Relaxed surfaces of BaMnO3 (P63/mmc)

Miller indices refer to the conventional cell with roughly a = 5.7 Å, c = 4.8 Å. A slab's termination, or an adsorbate's site, needn't be the most stable one. Unless it was free, the lattice is the bulk crystal's, which may come from another functional.

A (20-21) slab (20 Ba, 20 Mn and 60 O atoms), relaxed in r2SCAN+U with the first 38 atoms held:
100
Lattice="11.245 0 0 -2.9055 11.0544 0 0 0 27.0233" pbc="T T F"
O 6.047 1.587 12.063
O 4.594 7.114 12.063
Ba 5.401 4.372 12.226
Ba 3.948 9.899 12.226
O 0.585 1.466 12.307
O -0.222 4.535 12.307
O -0.868 6.993 12.307
O -1.675 10.062 12.307
Mn 2.273 0.595 12.41
Mn 0.821 6.123 12.41
O 3.316 2.183 12.512
O 2.509 5.252 12.512
O 1.863 7.71 12.512
O 1.056 10.78 12.512
Ba 8.938 2.346 12.593
Ba 7.486 7.874 12.593
O 8.292 5.131 12.756
O 6.84 10.658 12.756
Mn 0.189 0.047 13.512
Mn -1.264 5.575 13.512
O 1.877 0.491 14.267
O 0.424 6.018 14.267
Ba 1.231 3.276 14.43
Ba -0.222 8.803 14.43
O 7.66 0.37 14.511
O 6.853 3.439 14.511
O 6.208 5.897 14.511
O 5.401 8.966 14.511
Mn 7.896 5.027 14.613
Mn 6.443 10.554 14.613
O 10.391 1.087 14.716
O 9.584 4.156 14.716
O 8.938 6.614 14.716
O 8.131 9.684 14.716
Ba 4.769 1.25 14.797
Ba 3.316 6.778 14.797
O 4.123 4.035 14.96
O 2.67 9.562 14.96
O 8.542 4.092 8.154
O 7.089 9.619 8.153
O 6.948 1.912 8.365
Ba 5.96 4.487 8.416
O 5.495 7.439 8.365
Ba 4.507 10.015 8.416
Mn 8.591 2.626 9.117
Mn 7.138 8.153 9.117
O 10.275 2.725 9.759
O 8.822 8.252 9.759
O 5.463 0.092 10.102
O 4.804 2.588 10.111
O 4.01 5.619 10.102
O 3.351 8.115 10.111
Ba 10.826 0.021 10.151
O 8.213 0.843 10.234
Mn 6.51 1.665 10.161
Ba 9.373 5.548 10.151
O 6.761 6.37 10.234
Mn 5.057 7.192 10.161
O 7.507 3.305 10.423
O 6.054 8.832 10.423
O 2.626 0.696 10.563
Ba 1.685 3.427 10.568
O 1.173 6.223 10.563
Ba 0.232 8.954 10.568
Mn 4.38 1.16 11.255
Mn 2.927 6.687 11.255
Mn 5.809 4.478 15.745
Mn 4.356 10.005 15.745
O 7.529 4.93 16.454
O 6.076 10.457 16.454
Ba 8.215 2.156 16.654
O 2.635 2.321 16.725
O 1.984 4.797 16.725
Ba 6.762 7.683 16.654
O 1.182 7.848 16.725
O 0.532 10.324 16.725
Mn 3.719 3.929 16.831
Mn 2.266 9.456 16.831
O 6.163 0.003 16.904
Ba 0.704 0.182 16.884
O 5.369 3.022 16.904
O 4.71 5.53 16.904
Ba -0.749 5.71 16.884
O 3.917 8.549 16.904
O -0.217 2.894 17.203
O -1.67 8.422 17.203
Mn 1.6 3.372 17.958
Mn 0.147 8.899 17.958
Ba 4.025 1.055 18.686
O 3.258 3.808 18.659
Ba 2.572 6.582 18.686
O 1.805 9.335 18.659
Mn -0.463 2.83 19.025
Mn -1.915 8.357 19.025
O 1.163 1.937 19.079
O 9.177 2.409 19.148
O 0.513 4.408 19.079
O -0.29 7.464 19.079
O 7.724 7.936 19.148
O -0.939 9.935 19.079

A (10-11) slab (12 Ba, 12 Mn and 36 O atoms), relaxed in r2SCAN+U:
60
Lattice="7.4911 0 0 3.1296 10.565 0 0 0 26.8884" pbc="T T F"
O 1.87 4.158 7.637
Mn 7.924 3.578 8.234
O 7.242 1.903 8.503
O 6.238 4.237 8.708
O 3.808 9.568 8.874
O 4.686 2.044 9.835
Ba 3.43 4.575 9.75
O 2.545 7.341 9.831
Ba 8.794 9.833 9.78
Mn 6.423 2.796 9.911
Mn 4.313 8.317 9.936
O 8.268 3.566 10.052
O 6.056 8.697 10.093
Ba 1.812 0.86 10.305
Ba 7.102 6.153 10.553
O 6.686 1.43 11.247
O 4.534 6.666 11.239
O 5.711 3.772 11.407
O 3.592 9.061 11.447
Mn 4.937 2.066 11.702
Mn 2.825 7.313 11.657
O 4.144 0.367 12.036
O 2.002 5.645 12.03
O 3.197 2.733 12.097
O 8.558 8.015 12.104
Ba 5.777 8.605 13.099
Ba 7.905 3.249 13.211
O 1.614 0.729 13.282
O 6.972 5.998 13.284
Mn 3.37 1.396 13.439
Mn 8.764 6.697 13.449
O 5.162 2.095 13.603
O 3.029 7.364 13.606
Ba 4.23 4.844 13.678
Ba 9.487 10.053 13.791
O 3.577 0.078 14.785
O 8.938 5.36 14.791
O 2.641 2.448 14.858
O 7.991 7.726 14.852
Mn 1.818 0.78 15.232
Mn 7.196 6.027 15.187
O 4.181 9.597 15.441
O 6.423 4.32 15.481
O 7.601 1.427 15.649
O 5.449 6.662 15.641
Ba 5.032 1.94 16.337
Ba 2.832 7.232 16.584
O 3.866 4.527 16.837
O 9.208 9.96 16.794
Mn 5.711 5.296 16.978
Mn 3.459 10.34 16.952
O 2.099 0.752 17.057
Ba 1.213 3.518 17.14
O 7.448 6.048 17.053
Ba 6.47 8.823 17.111
O 3.964 9.088 18.014
O 5.896 3.857 18.181
O 4.894 6.191 18.385
Mn 4.21 4.516 18.655
O 2.773 3.935 19.251
